Relaxed point defects in Nd2Pt2O7 (Fd-3m)

Each is one defect in a periodic cell, named by the atoms that it adds and removes. Nearby atoms may have rearranged, and its site needn't be the most stable one. Unless it was free, the lattice is the bulk crystal's, which may come from another functional.

Nd in place of one O atom (Nd17O55Pt16, charge +5), loosely relaxed in r2SCAN:
88
Lattice="0 10.4269 0 -10.4269 0 0 0 0 10.4269" pbc="T T T"
O -1.264 3.926 0.835
O -6.5 9.163 0.835
O -6.042 1.407 1.2
O -9.02 4.385 1.2
O -1.625 1.266 1.339
O -3.871 3.504 1.288
O -3.894 6.533 1.28
O -0.872 6.451 1.299
O -6.923 6.556 1.288
O -9.161 8.802 1.339
O -3.976 9.555 1.299
O -6.481 3.946 1.707
O -1.5 8.927 1.825
Nd -7.401 0.095 2.513
Nd -10.332 3.026 2.513
Pt -5.182 2.658 2.582
Pt -7.769 5.245 2.582
Nd -2.673 5.213 2.61
Pt -0.039 7.659 2.644
Nd -5.214 7.754 2.61
Pt -2.769 10.388 2.644
Nd -0.012 10.415 2.619
O -3.976 1.306 3.478
O -9.121 6.451 3.478
O -6.5 1.771 3.871
O -8.656 3.928 3.871
O -4.326 3.912 3.917
O -1.25 3.899 3.857
O -6.515 6.101 3.917
O -1.33 6.839 3.937
O -3.588 9.097 3.937
O -6.528 9.177 3.857
O -1.5 0.782 4.105
O -9.644 8.927 4.105
O -9.16 1.267 4.234
O -3.914 6.513 4.35
Pt -7.814 2.613 5.176
Nd -2.624 2.658 5.23
Pt -5.218 5.209 5.218
Nd -7.768 7.803 5.23
Pt -2.62 7.807 5.226
Nd -0.004 5.213 5.279
Nd -5.214 10.423 5.279
Pt -0.041 10.386 5.372
O -6.53 3.897 6.076
O -1.331 9.096 6.195
O -6.923 1.319 6.477
O -3.894 1.326 6.5
O -9.108 3.504 6.477
O -3.923 4.346 6.529
O -9.101 6.533 6.499
O -6.08 6.504 6.529
O -1.743 6.513 6.519
O -3.914 8.684 6.519
O -0.87 1.305 6.583
O -9.122 9.557 6.582
O -1.311 3.911 6.933
O -6.516 9.116 6.933
Pt -7.769 0.025 7.789
Nd -5.187 2.633 7.793
Pt -10.402 2.659 7.789
Nd -7.795 5.241 7.793
Pt -2.612 5.209 7.823
Pt -5.218 7.815 7.823
Nd -0.003 7.753 7.819
Nd -2.673 10.424 7.819
O -9.02 1.407 8.648
O -3.923 6.504 8.686
O -6.481 0.9 9.088
O -1.264 1.772 9.107
O -9.527 3.946 9.088
O -6.539 3.888 9.145
O -3.467 3.897 9.137
O -1.311 6.1 9.122
O -6.53 6.959 9.137
O -4.327 9.116 9.122
O -8.655 9.163 9.107
O -1.25 9.176 9.134
O -3.871 1.319 9.528
O -9.108 6.556 9.528
Nd -10.333 0.094 10.006
Pt -5.182 0.025 10.375
Pt -2.571 2.611 10.423
Nd -7.745 2.682 10.352
Pt -10.402 5.245 10.375
Nd -5.187 5.24 10.4
Nd -2.624 7.803 10.374
Pt -7.816 7.856 10.422

Nd in place of one O atom (Nd17O55Pt16, charge +2, atomic moments summing to 1 μB), loosely relaxed in r2SCAN:
88
Lattice="0 10.4269 0 -10.4269 0 0 0 0 10.4269" pbc="T T T"
Pt -7.8 7.844 0.007
O -1.271 3.935 0.854
O -6.52 9.246 0.878
O -3.716 9.681 1.073
O -3.864 3.602 1.229
O -9.007 1.266 1.339
O -1.608 1.353 1.253
O -9.121 4.344 1.279
O -6.958 6.505 1.302
O -0.868 6.532 1.252
O -3.919 6.563 1.32
O -9.173 8.648 1.285
O -6.554 3.929 1.648
O -1.236 9.133 1.725
Nd -5.285 0.127 2.479
Pt -2.46 0.057 2.549
Pt -5.187 2.78 2.506
Nd -10.387 2.655 2.566
Pt -7.85 5.184 2.594
Nd -2.566 5.216 2.581
Pt -0.039 7.755 2.611
Nd -5.336 7.474 2.735
Nd -8.327 10.201 2.831
O -3.716 1.533 3.353
O -9.143 6.474 3.486
O -6.52 1.727 3.784
O -3.531 9.215 3.817
O -1.236 0.881 3.901
O -8.697 3.889 3.899
O -1.269 3.9 3.88
O -1.336 6.915 3.9
O -6.557 9.143 3.889
O -4.203 4.061 3.996
O -6.591 6.008 3.996
O -9.694 8.926 4.106
O -9.174 1.319 4.384
O -3.934 6.554 4.373
Pt -7.8 2.598 5.187
Nd -2.606 2.647 5.205
Nd -0.005 5.198 5.214
Pt -2.619 7.85 5.182
Pt -5.189 5.212 5.271
Nd -7.827 7.733 5.299
Pt -0.039 10.421 5.277
Nd -5.336 10.297 5.559
O -6.485 3.878 6.083
O -1.336 9.132 6.118
O -6.959 1.302 6.527
O -3.92 1.285 6.471
O -0.868 1.353 6.5
O -9.076 3.487 6.505
O -3.885 4.358 6.545
O -9.148 6.489 6.543
O -1.732 6.552 6.479
O -3.935 8.658 6.479
O -6.16 6.467 6.566
O -9.143 9.546 6.558
O -1.264 3.938 6.927
O -6.591 9.036 7.025
Pt -7.85 0.01 7.848
Nd -2.566 0.024 7.818
Pt -10.401 2.629 7.801
Nd -5.174 2.663 7.791
Nd -7.824 5.195 7.837
Pt -2.567 5.231 7.802
Pt -5.19 7.761 7.822
Nd -0.005 7.818 7.834
O -9.121 1.326 8.688
O -3.885 6.488 8.674
O -4.204 9.036 8.973
O -6.554 0.957 9.103
O -1.271 1.752 9.097
O -9.521 3.887 9.145
O -6.486 3.91 9.122
O -3.437 3.937 9.096
O -1.264 6.105 9.096
O -8.698 9.133 9.144
O -1.268 9.152 9.132
O -6.486 6.949 9.155
O -3.865 1.377 9.431
O -9.076 6.527 9.545
Pt -5.188 0.099 10.254
Nd -10.387 0.04 10.377
Nd -7.815 2.63 10.402
Pt -2.56 2.65 10.382
Pt -10.401 5.231 10.404
Nd -5.173 5.242 10.37
Nd -2.605 7.829 10.386

Nd in place of one O atom (Nd17O55Pt16, charge +4, atomic moments summing to 0.4 μB), relaxed in r2SCAN:
88
Lattice="0 10.4269 0 -10.4269 0 0 0 0 10.4269" pbc="T T T"
Pt -2.575 2.607 -0.001
Pt -7.82 7.852 -0.001
O -1.271 3.933 0.833
O -6.494 9.156 0.833
O -6.017 1.429 1.177
O -8.998 4.41 1.177
O -1.669 1.257 1.349
O -3.87 3.505 1.29
O -3.896 6.531 1.295
O -0.872 6.451 1.301
O -6.922 6.557 1.29
O -9.17 8.758 1.35
O -3.975 9.554 1.301
O -6.47 3.957 1.709
O -1.505 8.922 1.836
Nd -7.398 0.133 2.475
Nd -10.294 3.029 2.475
Nd -10.424 0.003 2.603
Pt -5.177 2.661 2.584
Nd -2.663 5.206 2.617
Pt -7.766 5.25 2.584
Nd -5.221 7.764 2.617
Pt -0.045 7.662 2.651
Pt -2.765 10.382 2.651
O -3.976 1.304 3.478
O -9.123 6.451 3.478
O -6.494 1.775 3.879
O -8.652 3.933 3.879
O -4.328 3.908 3.925
O -1.255 3.882 3.861
O -6.518 6.099 3.924
O -1.337 6.834 3.943
O -3.593 9.09 3.943
O -6.544 9.172 3.861
O -1.505 0.769 4.111
O -9.658 8.922 4.111
O -9.17 1.257 4.277
O -3.918 6.509 4.351
Pt -7.82 2.607 5.182
Nd -2.616 2.64 5.222
Pt -5.219 5.208 5.22
Nd -7.787 7.811 5.222
Pt -2.626 7.801 5.232
Nd -0.012 5.206 5.269
Nd -5.221 10.415 5.269
Pt -0.045 10.382 5.371
O -6.53 3.897 6.075
O -1.338 9.089 6.199
O -6.922 1.316 6.476
O -3.895 1.311 6.502
O -9.111 3.505 6.477
O -3.919 4.344 6.524
O -9.116 6.532 6.501
O -6.083 6.508 6.524
O -1.746 6.509 6.523
O -3.918 8.681 6.523
O -0.872 1.304 6.583
O -9.123 9.555 6.583
O -1.318 3.909 6.934
O -6.518 9.109 6.934
Pt -7.765 0.022 7.784
Nd -5.184 2.631 7.791
Pt -10.405 2.662 7.784
Nd -7.796 5.243 7.79
Pt -2.614 5.208 7.825
Pt -5.219 7.813 7.825
Nd -0.012 7.764 7.827
Nd -2.663 10.415 7.827
O -8.997 1.43 8.623
O -3.919 6.508 8.688
O -6.47 0.897 9.076
O -1.271 1.775 9.101
O -6.518 3.91 9.124
O -3.468 3.897 9.137
O -9.53 3.957 9.076
O -1.318 6.099 9.124
O -6.531 6.959 9.137
O -4.328 9.109 9.124
O -8.652 9.156 9.101
O -1.255 9.172 9.151
O -3.87 1.316 9.528
O -9.111 6.557 9.528
Nd -10.294 0.133 10.003
Pt -5.177 0.022 10.371
Nd -7.744 2.683 10.351
Nd -5.184 5.243 10.402
Pt -10.405 5.25 10.371
Nd -2.616 7.811 10.392

Pt in place of one O atom (Nd16O55Pt17, charge +2), loosely relaxed in r2SCAN:
88
Lattice="0 10.4269 0 -10.4269 0 0 0 0 10.4269" pbc="T T T"
Pt -2.621 2.587 0.02
Pt -0.022 5.206 0.002
O -6.547 9.089 0.769
O -1.322 3.894 0.89
O -3.878 9.434 1.221
O -9.049 1.301 1.304
O -1.659 1.292 1.313
O -3.916 3.573 1.346
O -9.148 4.339 1.311
O -6.955 6.503 1.296
O -3.907 6.515 1.303
O -0.866 6.522 1.3
O -9.111 8.682 1.306
O -6.566 3.908 1.742
O -1.259 9.106 1.741
Pt -4.96 0.675 1.929
Nd -10.404 2.611 2.613
Pt -7.845 5.218 2.618
Nd -2.564 5.253 2.613
Pt -10.409 7.803 2.617
Nd -5.231 7.793 2.608
Pt -2.467 10.389 2.644
Pt -5.267 2.858 2.733
Nd -7.876 10.374 2.659
O -9.116 6.515 3.491
O -3.878 1.384 3.598
O -1.26 0.866 3.927
O -6.547 1.835 3.943
O -8.718 3.923 3.933
O -1.295 3.892 3.909
O -6.516 6.084 3.905
O -1.28 6.935 3.931
O -9.545 9.112 3.921
O -6.526 9.098 3.935
O -3.434 9.128 3.905
O -4.249 4.075 4.008
O -9.111 1.299 4.349
O -3.944 6.576 4.352
Pt -7.842 2.631 5.244
Nd -0.008 5.208 5.231
Nd -7.828 7.805 5.227
Pt -2.6 7.817 5.216
Pt -10.409 10.415 5.229
Nd -5.23 10.424 5.24
Nd -2.577 2.649 5.285
Pt -5.219 5.25 5.251
O -6.519 3.923 6.112
O -1.28 9.102 6.098
O -6.955 1.308 6.528
O -3.907 1.302 6.518
O -0.867 1.305 6.51
O -9.131 6.507 6.525
O -6.136 6.526 6.506
O -1.744 6.503 6.529
O -3.943 8.679 6.458
O -9.116 9.543 6.517
O -9.144 3.492 6.553
O -3.934 4.35 6.558
O -6.516 9.127 6.948
O -1.305 3.912 6.96
Nd -5.202 2.617 7.814
Pt -0.023 2.603 7.827
Nd -7.817 5.219 7.813
Pt -2.613 5.198 7.834
Pt -5.22 7.782 7.784
Nd -0.008 7.802 7.824
Pt -7.844 10.414 7.815
Nd -2.564 10.419 7.78
O -9.148 1.294 8.693
O -3.935 6.473 8.681
O -4.25 9.024 8.958
O -6.564 0.864 9.123
O -1.322 1.716 9.14
O -9.586 3.907 9.125
O -6.523 3.893 9.14
O -3.491 3.887 9.146
O -1.305 6.072 9.12
O -6.52 6.919 9.109
O -8.717 9.099 9.109
O -1.295 9.123 9.141
O -3.915 1.26 9.459
O -9.144 6.48 9.539
Pt -5.267 10.3 10.173
Nd -7.967 2.689 10.344
Nd -5.201 5.218 10.415
Nd -2.577 7.747 10.384
Pt -7.842 7.788 10.4
Nd -10.403 10.418 10.422

Pt in place of one O atom (Nd16O55Pt17, charge -2), loosely relaxed in r2SCAN:
88
Lattice="0 10.4269 0 -10.4269 0 0 0 0 10.4269" pbc="T T T"
Pt -2.606 2.566 0.04
Nd -5.237 5.171 0.045
Pt -0.007 5.176 0.012
Nd 0 10.357 0.045
O -6.665 9.174 0.813
O -1.326 3.892 0.905
O -4.049 9.34 1.014
O -9.046 1.281 1.324
O -1.469 1.299 1.306
O -0.863 6.422 1.314
O -6.941 6.54 1.306
O -3.918 6.497 1.282
O -9.135 8.662 1.28
O -3.913 3.538 1.375
O -9.182 4.33 1.358
O -1.383 8.825 1.482
O -6.64 3.89 1.642
Pt -4.675 0.567 2.038
Pt -7.837 5.235 2.605
Nd -2.601 5.245 2.618
Pt -0.006 7.768 2.554
Nd -5.16 7.884 2.572
Nd 0 2.56 2.675
Pt -5.313 2.798 2.725
Pt -1.987 10.322 2.71
Nd -7.82 10.384 2.65
O -9.095 6.551 3.533
O -4.046 1.591 3.691
O -6.664 1.792 3.859
O -8.71 3.949 3.943
O -1.286 3.937 3.912
O -6.482 6.114 3.867
O -1.267 6.907 3.924
O -9.576 9.162 3.871
O -3.215 9.152 3.881
O -4.217 4.173 4.024
O -6.508 9.082 3.951
O -1.381 1.124 4.206
O -3.958 6.649 4.345
O -9.134 1.326 4.37
Nd -5.156 0.032 5.146
Pt -7.84 2.636 5.238
Nd -10.422 5.219 5.221
Nd -7.84 7.819 5.214
Pt -2.568 7.819 5.213
Pt -0.006 0.052 5.264
Nd -2.675 2.76 5.287
Pt -5.218 5.312 5.26
O -6.495 3.917 6.099
O -1.268 9.109 6.125
O -3.958 8.686 6.383
O -6.941 1.298 6.49
O -3.918 1.321 6.535
O -9.14 6.507 6.526
O -6.261 6.523 6.509
O -9.096 9.499 6.481
O -0.863 1.291 6.611
O -9.123 3.5 6.581
O -3.998 4.387 6.626
O -1.741 6.473 6.56
O -6.483 9.166 6.917
O -1.281 3.916 6.979
Pt -5.219 7.774 7.721
Pt -7.838 0.001 7.797
Nd -7.811 5.223 7.809
Nd -10.424 7.812 7.814
Nd -2.601 10.415 7.789
Nd -5.238 2.558 7.859
Pt -0.008 2.594 7.858
Pt -2.614 5.175 7.857
O -3.999 6.408 8.644
O -9.182 1.248 8.703
O -4.219 9.009 8.86
O -6.641 0.963 9.143
O -1.326 1.701 9.141
O -6.535 3.904 9.127
O -1.281 6.053 9.117
O -6.495 6.934 9.115
O -8.709 9.089 9.084
O -1.286 9.12 9.096
O -9.545 3.878 9.155
O -3.51 3.857 9.175
O -3.914 1.231 9.495
O -9.123 6.452 9.531
Pt -5.315 10.308 10.236
Nd -2.676 7.747 10.272
Nd -7.925 2.649 10.384
Pt -7.841 7.795 10.397

Pt in place of one O atom (Nd16O55Pt17, charge +1, atomic moments summing to 1 μB), loosely relaxed in r2SCAN:
88
Lattice="0 10.4269 0 -10.4269 0 0 0 0 10.4269" pbc="T T T"
Pt -2.617 2.587 0.019
Pt -0.018 5.204 0.007
O -6.546 9.079 0.769
O -1.32 3.895 0.897
O -3.88 9.438 1.222
O -9.058 1.297 1.308
O -1.658 1.295 1.311
O -3.905 3.573 1.35
O -9.147 4.336 1.317
O -6.947 6.5 1.295
O -3.907 6.517 1.301
O -0.868 6.527 1.295
O -9.11 8.684 1.302
O -6.577 3.896 1.731
O -1.265 9.108 1.734
Pt -5.025 0.678 1.926
Nd -10.401 2.611 2.617
Pt -7.84 5.22 2.615
Nd -2.572 5.255 2.62
Pt -10.41 7.807 2.613
Nd -5.231 7.806 2.6
Pt -2.48 10.399 2.634
Pt -5.249 2.858 2.743
Nd -7.857 10.38 2.652
O -9.119 6.518 3.494
O -3.88 1.383 3.595
O -1.265 0.872 3.925
O -8.712 3.928 3.938
O -1.291 3.893 3.908
O -6.51 6.091 3.902
O -1.278 6.936 3.928
O -9.546 9.116 3.917
O -6.529 9.092 3.941
O -3.434 9.133 3.9
O -6.546 1.836 3.952
O -4.226 4.1 4.022
O -9.111 1.303 4.347
O -3.948 6.59 4.351
Nd -5.231 0.005 5.227
Nd -0.005 5.207 5.228
Nd -7.826 7.802 5.23
Pt -2.602 7.821 5.211
Pt -10.41 10.42 5.226
Pt -7.839 2.632 5.251
Nd -2.595 2.662 5.277
Pt -5.217 5.266 5.259
O -6.513 3.921 6.117
O -1.278 9.105 6.097
O -3.947 8.68 6.443
O -6.947 1.31 6.531
O -3.907 1.303 6.517
O -0.869 1.31 6.506
O -9.139 6.504 6.528
O -6.184 6.515 6.517
O -1.744 6.505 6.527
O -9.119 9.538 6.514
O -9.147 3.499 6.557
O -3.941 4.356 6.569
O -6.51 9.13 6.941
O -1.303 3.911 6.962
Nd -5.207 2.607 7.822
Pt -0.019 2.598 7.83
Nd -7.821 5.213 7.819
Pt -2.614 5.197 7.835
Pt -5.218 7.773 7.766
Nd -0.005 7.805 7.826
Pt -7.84 10.417 7.812
Nd -2.572 10.411 7.779
O -9.147 1.288 8.696
O -3.941 6.463 8.676
O -4.227 9.01 8.934
O -6.577 0.874 9.136
O -1.32 1.709 9.138
O -9.58 3.886 9.147
O -6.521 3.893 9.139
O -3.49 3.886 9.146
O -1.303 6.071 9.122
O -6.513 6.915 9.111
O -8.711 9.095 9.105
O -1.29 9.124 9.139
O -3.905 1.256 9.46
O -9.147 6.475 9.532
Pt -5.249 10.29 10.175
Nd -7.928 2.666 10.366
Nd -5.207 5.21 10.425
Pt -7.839 7.781 10.4
Nd -2.595 7.756 10.37
Nd -10.401 10.415 10.422

Pt in place of one O atom (Nd16O55Pt17, charge -1, atomic moments summing to 0.9 μB), loosely relaxed in r2SCAN:
88
Lattice="0 10.4269 0 -10.4269 0 0 0 0 10.4269" pbc="T T T"
Pt -2.6 2.57 0.036
Nd -5.24 5.175 0.039
Pt -0.007 5.18 0.006
Nd -10.418 10.369 0.017
O -6.661 9.191 0.833
O -1.321 3.892 0.9
O -4.049 9.329 0.998
O -9.053 1.285 1.319
O -1.464 1.286 1.319
O -9.176 4.338 1.35
O -0.866 6.422 1.313
O -6.946 6.543 1.307
O -3.919 6.499 1.283
O -9.148 8.663 1.278
O -3.912 3.53 1.365
O -1.393 8.83 1.489
O -6.631 3.885 1.642
Pt -4.454 0.536 2.07
Pt -7.833 5.23 2.605
Nd -2.605 5.24 2.615
Pt -0.013 7.765 2.555
Nd -5.176 7.857 2.58
Nd -10.418 2.588 2.662
Pt -5.312 2.762 2.693
Pt -1.98 10.297 2.736
Nd -7.858 10.378 2.655
O -9.097 6.553 3.516
O -4.049 1.608 3.703
O -6.661 1.774 3.842
O -8.711 3.948 3.939
O -1.296 3.935 3.916
O -6.49 6.114 3.87
O -1.271 6.902 3.926
O -6.506 9.096 3.936
O -3.222 9.134 3.9
O -9.596 9.167 3.865
O -4.268 4.149 3.992
O -1.392 1.117 4.202
O -3.952 6.63 4.349
O -9.147 1.327 4.369
Nd -5.174 0.024 5.174
Pt -7.838 2.631 5.227
Nd -10.421 5.218 5.221
Nd -7.834 7.819 5.213
Pt -2.567 7.81 5.223
Pt -0.013 0.051 5.268
Nd -2.67 2.768 5.302
Pt -5.227 5.301 5.252
O -6.502 3.915 6.092
O -1.271 9.107 6.13
O -3.952 8.682 6.403
O -6.946 1.297 6.489
O -3.919 1.321 6.533
O -9.136 6.514 6.518
O -6.242 6.524 6.508
O -9.097 9.516 6.479
O -0.866 1.292 6.611
O -9.121 3.494 6.57
O -3.998 4.386 6.616
O -1.743 6.472 6.56
O -6.49 9.163 6.917
O -1.28 3.92 6.979
Pt -5.229 7.781 7.731
Pt -7.832 0 7.802
Nd -7.81 5.227 7.805
Nd -10.421 7.811 7.814
Nd -2.605 10.417 7.793
Nd -5.241 2.565 7.856
Pt -0.008 2.6 7.855
Pt -2.614 5.177 7.855
O -3.999 6.416 8.645
O -9.176 1.255 8.694
O -4.269 9.04 8.884
O -6.631 0.963 9.148
O -1.322 1.705 9.141
O -9.546 3.89 9.143
O -6.537 3.907 9.124
O -1.28 6.054 9.112
O -6.503 6.94 9.117
O -8.711 9.093 9.084
O -1.296 9.116 9.097
O -3.504 3.856 9.176
O -3.913 1.24 9.503
O -9.12 6.463 9.537
Nd -2.671 7.731 10.264
Pt -5.312 10.339 10.271
Nd -7.935 2.656 10.376
Pt -7.838 7.806 10.401

Nd in place of one Pt atom (Nd33O112Pt31, charge -1), loosely relaxed in r2SCAN:
176
Lattice="-10.4269 0 10.4269 0 10.4269 10.4269 -10.4269 10.4269 0" pbc="T T T"
Pt -2.594 2.603 0.016
Nd -5.212 5.214 0.009
Pt -7.823 7.832 0.016
O -1.703 1.302 1.303
O -3.903 3.479 1.317
O -6.944 6.524 1.318
O -9.124 8.72 1.303
Pt -2.594 0.016 2.603
Pt -5.214 2.608 2.609
Pt -7.818 5.211 2.608
Nd -2.609 5.212 2.606
Pt -10.41 7.832 2.603
Nd -5.214 7.818 2.607
O -3.902 1.317 3.483
O -9.109 6.523 3.483
O -4.336 3.91 3.911
O -1.313 3.905 3.905
O -6.516 6.093 3.911
O -9.542 9.12 3.917
O -6.522 9.114 3.905
O -11.733 11.314 3.917
O -3.912 6.514 4.335
O -9.14 11.714 4.292
Nd -5.212 0.007 5.215
Pt -7.818 2.608 5.212
Nd -2.609 2.606 5.213
Nd -10.418 5.214 5.215
Pt -5.214 5.212 5.213
Nd -0.01 5.209 5.21
Nd -7.82 7.818 5.212
Pt -2.61 7.817 5.213
Pt -12.987 7.866 5.176
Pt -10.427 10.426 5.212
Nd -5.218 10.417 5.209
Pt -7.862 12.99 5.246
O -6.515 3.91 6.09
O -11.715 9.138 6.136
O -6.944 1.317 6.524
O -9.109 3.479 6.524
O -3.912 4.331 6.515
O -12.15 6.494 6.494
O -9.116 6.519 6.519
O -6.092 6.514 6.514
O -1.73 6.519 6.519
O -14.359 8.7 6.494
O -3.908 8.693 6.519
O -9.121 9.538 6.509
O -14.334 11.736 6.519
O -11.312 11.732 6.508
O -6.964 11.665 6.498
O -9.189 13.886 6.498
O -6.525 9.108 6.942
O -11.745 14.328 6.942
Pt -7.823 0.016 7.833
Pt -10.41 2.603 7.833
Nd -5.214 2.606 7.818
Nd -7.82 5.212 7.818
Pt -2.61 5.213 7.817
Nd -10.438 7.813 7.814
Pt -5.213 7.816 7.817
Nd -0.001 7.82 7.82
Nd -13.04 10.415 7.814
Pt -7.833 10.409 7.822
Nd -2.606 10.425 7.82
Pt -10.444 13.02 7.822
Nd -5.217 13.007 7.84
Nd -7.847 15.635 7.839
Pt -12.988 5.177 7.866
Pt -15.676 7.866 7.866
O -9.124 1.302 8.724
O -14.36 6.493 8.703
O -3.907 6.518 8.697
O -9.127 11.726 8.697
O -9.541 3.916 9.121
O -6.522 3.905 9.113
O -11.715 6.136 9.138
O -6.525 6.944 9.109
O -14.717 9.138 9.139
O -11.733 9.121 9.121
O -8.725 9.121 9.122
O -4.334 9.121 9.122
O -1.302 9.125 9.125
O -16.937 11.314 9.12
O -6.533 11.297 9.132
O -11.732 12.131 9.122
O -13.912 14.328 9.109
O -9.56 14.32 9.132
O -6.513 14.342 9.145
O -11.732 16.522 9.122
O -9.121 6.508 9.542
O -14.345 11.732 9.542
O -3.897 11.722 9.559
O -9.131 16.957 9.558
Pt -10.427 5.212 10.426
Nd -5.217 5.208 10.417
Nd -13.04 7.813 10.415
Pt -7.833 7.822 10.409
Nd -2.607 7.82 10.426
Nd -20.848 10.432 10.433
Pt -15.641 10.426 10.427
Nd -10.434 10.42 10.42
Pt -5.214 10.425 10.426
Nd -18.243 13.038 10.437
Pt -13.031 13.02 10.41
Nd -7.821 13.031 10.427
Pt -10.427 15.639 10.426
O -11.733 3.916 11.311
O -16.936 9.12 11.311
O -6.532 9.131 11.293
O -11.721 14.32 11.293
O -9.139 4.291 11.715
O -14.334 6.518 11.738
O -11.312 6.508 11.732
O -6.964 6.497 11.665
O -9.127 8.693 11.726
O -14.345 9.538 11.733
O -3.896 9.554 11.723
O -19.549 11.731 11.732
O -16.562 11.714 11.714
O -12.157 11.726 11.727
O -9.126 11.726 11.727
O -6.093 11.73 11.73
O -14.356 13.886 11.665
O -9.123 14.757 11.73
O -14.343 16.935 11.702
O -11.296 16.957 11.722
O -11.732 9.121 12.129
O -16.925 14.355 12.148
O -6.521 14.332 12.155
O -11.728 19.552 12.156
Pt -7.862 5.244 12.992
Pt -10.444 7.822 13.021
Nd -5.217 7.838 13.006
Nd -18.242 10.437 13.038
Pt -13.031 10.409 13.021
Nd -7.821 10.426 13.032
Nd -20.843 13.038 13.038
Pt -15.609 12.991 12.991
Nd -10.426 13.031 13.032
Nd -13.014 15.635 13.007
O -9.188 6.497 13.89
O -14.356 11.665 13.89
O -14.595 14.212 14.213
O -17.068 16.685 14.212
O -11.745 6.944 14.329
O -13.912 9.108 14.329
O -9.56 9.131 14.321
O -6.512 9.144 14.341
O -11.722 11.297 14.321
O -6.521 12.157 14.333
O -11.709 14.341 14.342
O -8.699 14.332 14.333
O -16.925 12.15 14.356
O -19.132 14.355 14.356
O -11.66 17.394 14.357
O -13.889 19.62 14.357
O -14.198 17.082 14.564
O -9.123 11.73 14.761
Nd -7.847 7.839 15.636
Pt -10.427 10.425 15.64
Nd -13.015 13.005 15.636
Nd -15.61 15.669 15.671
O -11.731 9.121 16.519
O -17.068 14.212 16.685
O -14.344 11.701 16.937
O -19.578 16.936 16.937
O -9.131 9.554 16.957
O -11.295 11.722 16.957
O -14.197 14.562 17.083
O -16.717 17.083 17.083
O -11.66 14.358 17.392
O -16.923 19.62 17.391
O -11.727 12.157 19.553
O -13.889 14.357 19.62
O -16.923 17.394 19.62
O -19.125 19.552 19.552
